Relaxed point defects in MgPb3Se4 (R-3m)

Each is one defect in a periodic cell, named by the atoms that it adds and removes. Nearby atoms may have rearranged, and its site needn't be the most stable one. Unless it was free, the lattice is the bulk crystal's, which may come from another functional.

Mg in place of one Se atom (Mg8Pb21Se27, charge -1, atomic moments summing to 0.4 μB), relaxed in r2SCAN+rVV10:
56
Lattice="-10.5227 -3.6452 0 -8.4182 7.2903 0 -2.1045 -1.2151 -13.9667" pbc="T T T"
Mg -6.306 -1.194 -13.964
Mg -8.446 2.413 -13.961
Mg -16.822 2.471 -13.958
Se -12.66 -2.421 -12.604
Se -8.343 -2.391 -12.588
Se -10.526 1.142 -12.559
Se -18.936 1.227 -12.565
Se -6.33 1.252 -12.586
Se -12.611 4.873 -12.551
Se -14.719 1.223 -12.545
Pb -10.703 -3.611 -10.773
Pb -4.045 0.009 -10.776
Pb -10.55 3.712 -10.693
Pb -16.848 0.018 -10.635
Pb -8.353 0.009 -10.618
Pb -12.607 0.071 -10.638
Pb -14.811 3.677 -10.616
Se -14.732 -1.209 -8.822
Se -10.502 -1.217 -8.831
Se -6.24 -1.214 -8.814
Se -16.908 2.437 -8.835
Se -12.649 2.423 -8.845
Se -8.429 2.443 -8.826
Mg -10.524 6.068 -8.812
Pb -12.601 -2.485 -6.99
Pb -8.348 -2.438 -7.031
Pb -14.77 1.216 -7.042
Pb -10.538 1.165 -7.04
Pb -6.304 1.212 -7.032
Pb -12.423 4.805 -6.874
Pb -8.568 4.853 -6.865
Se -10.524 -3.629 -5.155
Se -12.638 0.033 -5.154
Se -8.42 0.01 -5.171
Se -4.22 -0.01 -5.143
Se -14.784 3.637 -5.098
Se -10.488 3.607 -5.087
Se -6.296 3.641 -5.131
Pb -6.315 -1.273 -3.353
Pb -16.81 2.414 -3.355
Pb -4.218 2.419 -3.368
Pb -10.53 -1.217 -3.35
Pb -12.656 2.379 -3.304
Pb -8.371 2.38 -3.294
Pb -10.515 6.077 -3.298
Se -6.309 1.246 -1.455
Se -12.625 4.867 -1.451
Se -8.435 -2.409 -1.417
Se -14.75 1.237 -1.431
Se -10.541 1.207 -1.445
Se -2.11 1.226 -1.438
Se -8.451 4.831 -1.423
Mg -8.432 7.265 -0.051
Mg -12.679 0.035 -0.016
Mg -8.363 0 -0.021
Mg -10.512 3.628 -0.008

Pb in place of one Se atom (Mg7Pb22Se27, charge -2), relaxed in r2SCAN+rVV10:
56
Lattice="-10.5227 -3.6452 0 -8.4182 7.2903 0 -2.1045 -1.2151 -13.9667" pbc="T T T"
Mg -12.627 -4.849 -13.961
Se -8.314 -2.402 -12.592
Se -10.528 1.081 -12.587
Se -18.932 1.235 -12.57
Se -6.391 1.29 -12.608
Se -12.642 -2.417 -12.547
Se -14.719 1.222 -12.535
Se -12.609 4.846 -12.547
Pb -16.855 0.016 -10.671
Pb -12.608 0.027 -10.66
Pb -8.411 0.017 -10.701
Pb -14.735 3.69 -10.669
Pb -10.513 3.69 -10.668
Pb -10.55 -3.615 -10.625
Pb -4.174 0.005 -10.627
Se -14.779 -1.169 -8.825
Se -10.497 -1.167 -8.806
Se -6.355 -1.214 -8.8
Se -12.656 2.395 -8.82
Se -8.38 2.384 -8.822
Se -16.785 2.451 -8.836
Pb -10.522 6.054 -8.807
Pb -12.634 -2.446 -7.031
Pb -8.417 -2.435 -6.984
Pb -14.732 1.22 -6.981
Pb -10.533 1.237 -6.993
Pb -6.306 1.218 -6.994
Pb -12.627 4.866 -7.006
Pb -8.404 4.866 -7.032
Se -8.421 0.006 -5.157
Se -10.539 -3.636 -5.137
Se -4.208 -0.008 -5.11
Se -12.61 0.084 -5.098
Se -14.822 3.618 -5.084
Se -6.242 3.596 -5.056
Se -10.498 3.664 -5.135
Pb -10.54 -1.235 -3.344
Pb -6.302 -1.249 -3.329
Pb -16.834 2.4 -3.339
Pb -12.622 2.415 -3.324
Pb -8.407 2.417 -3.324
Pb -4.199 2.419 -3.328
Pb -10.518 6.048 -3.332
Se -6.316 1.218 -1.47
Se -8.439 -2.411 -1.413
Se -10.556 1.227 -1.44
Se -2.074 1.21 -1.397
Se -14.723 1.256 -1.436
Se -8.445 4.828 -1.393
Se -12.628 4.892 -1.435
Mg -12.641 0.001 -0.001
Mg -8.412 -0.023 -0.009
Mg -4.201 0.022 -0.012
Mg -10.513 3.63 -0.002
Mg -6.327 3.645 -0.014
Mg -14.725 3.673 -0.007

Pb in place of one Se atom (Mg7Pb22Se27, charge -1, atomic moments summing to 0.6 μB), loosely relaxed in r2SCAN+rVV10:
56
Lattice="-10.5227 -3.6452 0 -8.4182 7.2903 0 -2.1045 -1.2151 -13.9667" pbc="T T T"
Se -12.653 -2.426 -12.563
Se -8.343 -2.403 -12.573
Se -10.517 1.085 -12.583
Se -18.93 1.221 -12.565
Se -6.324 1.248 -12.579
Se -12.611 4.854 -12.55
Se -14.718 1.222 -12.54
Pb -10.58 -3.575 -10.694
Pb -12.614 0.04 -10.653
Pb -8.398 0.026 -10.654
Pb -4.183 0.052 -10.727
Pb -10.531 3.678 -10.673
Pb -16.858 0.048 -10.646
Pb -14.747 3.678 -10.639
Se -14.764 -1.19 -8.832
Se -10.489 -1.173 -8.827
Se -6.3 -1.22 -8.806
Se -16.84 2.445 -8.829
Se -12.662 2.397 -8.819
Se -8.39 2.414 -8.807
Pb -10.522 6.063 -8.815
Pb -12.62 -2.439 -7.018
Pb -8.403 -2.429 -7.003
Pb -14.742 1.212 -7.013
Pb -10.527 1.22 -7.006
Pb -6.295 1.197 -7.021
Pb -12.568 4.815 -6.933
Pb -8.432 4.832 -6.916
Se -8.421 0.011 -5.163
Se -10.529 -3.635 -5.137
Se -4.216 -0.003 -5.121
Se -12.623 0.094 -5.103
Se -14.804 3.628 -5.099
Se -10.493 3.644 -5.114
Se -6.284 3.622 -5.106
Pb -6.305 -1.252 -3.327
Pb -10.53 -1.22 -3.345
Pb -16.833 2.408 -3.322
Pb -12.638 2.399 -3.296
Pb -8.4 2.396 -3.3
Pb -4.188 2.411 -3.33
Pb -10.523 6.064 -3.316
Se -6.305 1.239 -1.465
Se -8.436 -2.413 -1.418
Se -14.737 1.237 -1.426
Se -10.551 1.226 -1.445
Se -2.094 1.226 -1.423
Se -8.448 4.836 -1.406
Se -12.634 4.898 -1.434
Mg -12.642 0.023 -0.016
Mg -8.393 -0.012 -0.027
Mg -4.199 0.012 -0.017
Mg -10.518 3.632 -0.006
Mg -6.341 3.641 -0.005
Mg -14.723 3.67 -0.006
Mg -8.417 7.285 -0.008

One Mg vacancy (Mg15Pb48Se64, charge -2), relaxed in r2SCAN+rVV10:
127
Lattice="-16.8363 0 0 -8.4182 -14.5807 0 -8.4182 4.8602 13.9667" pbc="T T T"
Mg -23.144 -10.928 0.001
Mg -10.526 -10.929 0
Mg -12.627 -7.29 0
Mg -8.417 -7.283 0.005
Mg -4.208 -7.29 0
Mg -14.727 -3.651 0
Mg -2.109 -3.652 -0.001
Mg -10.515 -3.649 0.005
Mg -6.32 -3.649 0.005
Mg -12.616 0.001 0
Mg -8.417 0.001 0
Mg -4.217 0 0
Se -21.026 -12.133 1.437
Se -16.837 -12.135 1.438
Se -12.648 -12.133 1.437
Se -18.931 -8.506 1.437
Se -14.743 -8.506 1.437
Se -10.541 -8.479 1.426
Se -6.297 -8.479 1.427
Se -16.838 -4.876 1.438
Se -12.616 -4.881 1.428
Se -8.419 -4.857 1.436
Se -4.222 -4.881 1.428
Se -10.494 -1.208 1.426
Se -6.342 -1.208 1.425
Se -8.419 -11.999 1.467
Se -14.607 -1.282 1.46
Se -2.233 -1.283 1.461
Pb -23.195 -13.382 3.209
Pb -10.477 -13.382 3.207
Pb -16.836 -2.367 3.202
Pb -18.95 -13.359 3.327
Pb -14.721 -13.359 3.327
Pb -21.05 -9.719 3.326
Pb -16.836 -9.713 3.325
Pb -12.621 -9.72 3.325
Pb -8.418 -9.724 3.281
Pb -18.936 -6.058 3.326
Pb -14.736 -6.058 3.325
Pb -10.516 -6.062 3.349
Pb -12.644 -2.413 3.277
Pb -8.418 -2.431 3.35
Pb -4.195 -2.415 3.28
Pb -6.321 -6.062 3.351
Se -23.142 -10.957 5.137
Se -10.531 -10.957 5.137
Se -18.918 -3.64 5.138
Se -14.755 -3.64 5.137
Se -16.837 0.001 5.118
Se -12.642 0.016 5.138
Se -4.195 0.016 5.139
Se -18.937 -10.935 5.16
Se -14.736 -10.935 5.16
Se -21.029 -7.298 5.161
Se -16.837 -7.294 5.16
Se -12.644 -7.298 5.16
Se -8.419 -7.274 5.185
Se -10.51 -3.653 5.183
Se -6.327 -3.653 5.185
Se -8.418 0.015 5.161
Pb -25.254 -12.149 6.941
Pb -18.939 -1.214 6.941
Pb -14.732 -1.213 6.941
Pb -23.15 -8.502 6.982
Pb -18.938 -8.506 7.026
Pb -14.731 -8.506 7.026
Pb -10.521 -8.501 6.983
Pb -21.04 -4.859 6.984
Pb -16.835 -4.86 6.983
Pb -12.63 -4.86 6.983
Pb -8.417 -4.86 6.983
Pb -23.15 -1.219 6.984
Pb -10.522 -1.217 6.984
Pb -12.626 2.431 6.983
Pb -8.417 2.43 7.026
Pb -4.209 2.431 6.984
Se -29.476 -9.736 8.828
Se -25.253 -9.734 8.805
Se -21.029 -9.735 8.828
Se -16.834 -9.721 8.849
Se -27.343 -6.066 8.782
Se -23.161 -6.067 8.783
Se -18.916 -6.08 8.829
Se -14.752 -6.079 8.829
Se -25.252 -2.445 8.781
Se -21.027 -2.421 8.807
Se -16.834 -2.425 8.807
Se -12.642 -2.422 8.806
Se -23.14 1.237 8.83
Se -18.935 1.215 8.807
Se -14.734 1.215 8.807
Se -10.529 1.237 8.829
Pb -25.253 -7.289 10.617
Pb -27.35 -3.658 10.616
Pb -23.155 -3.658 10.617
Pb -18.935 -3.662 10.642
Pb -14.735 -3.662 10.641
Pb -21.05 0.001 10.642
Pb -16.835 -0.006 10.642
Pb -12.621 0 10.641
Pb -18.95 3.639 10.641
Pb -14.721 3.639 10.64
Pb -29.476 -7.305 10.687
Pb -21.027 -7.306 10.689
Pb -25.253 0.004 10.686
Pb -16.835 -7.353 10.765
Pb -23.194 3.662 10.76
Pb -10.477 3.663 10.757
Se -27.328 -8.511 12.542
Se -23.176 -8.511 12.54
Se -31.438 -8.436 12.506
Se -19.064 -8.438 12.507
Se -25.252 -4.862 12.531
Se -29.449 -4.838 12.539
Se -21.056 -4.838 12.539
Se -16.833 -4.844 12.529
Se -27.374 -1.241 12.54
Se -23.131 -1.241 12.541
Se -18.928 -1.213 12.53
Se -14.74 -1.213 12.53
Se -25.252 2.279 12.499
Se -21.022 2.414 12.529
Se -16.834 2.416 12.529
Se -12.644 2.414 12.529
Mg -27.351 -6.071 13.962
Mg -23.156 -6.071 13.962
Mg -25.254 -2.436 13.962
